Relaxed structures from a DFT study of the aqueous cleavage of the Ge-Si bond of Ge(OSiH3)(SiH3)2-SiH3 (a cluster model of SiGe under its native oxide) by water; 3 further explicit waters

They can include metastable forms and fragments. Learned potentials proposed many of the starting structures.

The reactants' complex (1 Ge, 20 H, 5 O and 4 Si atoms, singlet), relaxed in B3LYP-D4 in a continuum of water:
30
pbc="F F F"
Si 0.691 -1.961 2.615
O 0.453 -1.044 1.268
Ge 1.602 -0.543 -0.107
Si 3.244 -2.29 -0.312
Si 0.18 -0.387 -2.037
Si 2.512 1.55 0.638
O -3.578 -0.345 -0.789
O -1.552 2.887 0.092
O -3.245 2.126 -1.949
O -1.924 0.386 1.24
H 1.284 -3.274 2.248
H 1.609 -1.284 3.567
H -0.627 -2.167 3.259
H 3.985 -2.455 0.964
H 4.191 -1.894 -1.386
H 2.592 -3.573 -0.674
H 1.026 -0.528 -3.249
H -0.816 -1.487 -1.995
H -0.517 0.92 -2.076
H 3.125 1.375 1.979
H 1.429 2.563 0.72
H 3.545 2.011 -0.324
H -2.952 -0.177 -0.036
H -3.166 -1.053 -1.308
H -0.654 2.962 -0.265
H -2.127 2.699 -0.691
H -4.098 2.585 -1.937
H -3.434 1.218 -1.602
H -1.707 1.284 0.897
H -1.072 -0.103 1.252

The products' complex (1 Ge, 20 H, 5 O and 4 Si atoms, singlet), relaxed in B3LYP-D4 in a continuum of water:
30
pbc="F F F"
Si -0.936 0.216 2.711
O -1.099 0.038 1.079
Ge -0.626 1.038 -0.394
Si -2.631 1.074 -1.72
Si 0.519 3.029 0.324
Si 2.384 -1.511 1.143
O -0.436 -2.261 -2.158
O -1.882 -2.477 0.16
O 0.649 0.045 -1.21
O 3.026 1.136 -1.957
H -0.324 -1.011 3.275
H -0.073 1.386 3.012
H -2.269 0.423 3.33
H -2.324 1.651 -3.052
H -3.644 1.91 -1.029
H -3.134 -0.313 -1.868
H 0.821 3.831 -0.886
H -0.37 3.798 1.228
H 1.772 2.659 1.022
H 3.161 -2.183 2.218
H 2.037 -0.145 1.596
H 3.225 -1.445 -0.076
H -1.056 -2.106 -2.887
H -1.007 -2.418 -1.364
H -1.616 -1.61 0.543
H -1.483 -3.14 0.744
H 1.16 -2.299 0.88
H 2.179 0.702 -1.693
H 0.292 -0.784 -1.62
H 3.686 0.768 -1.351

A reactant or product on its own (1 Ge, 10 H, 2 O and 3 Si atoms, singlet), relaxed in B3LYP-D4 in a continuum of water:
16
pbc="F F F"
O -1.394 -0.973 1.289
Ge -0.071 -0.578 0.097
Si -1.275 -0.247 -1.957
Si 1.811 -2.055 0.345
O 0.586 1.035 0.648
Si -0.02 2.554 0.801
H -1.052 -1.244 2.156
H -2.493 0.551 -1.673
H -1.653 -1.57 -2.512
H -0.405 0.474 -2.918
H 2.245 -2.028 1.764
H 1.411 -3.429 -0.044
H 2.904 -1.574 -0.535
H -0.918 2.876 -0.34
H -0.791 2.699 2.063
H 1.115 3.508 0.818
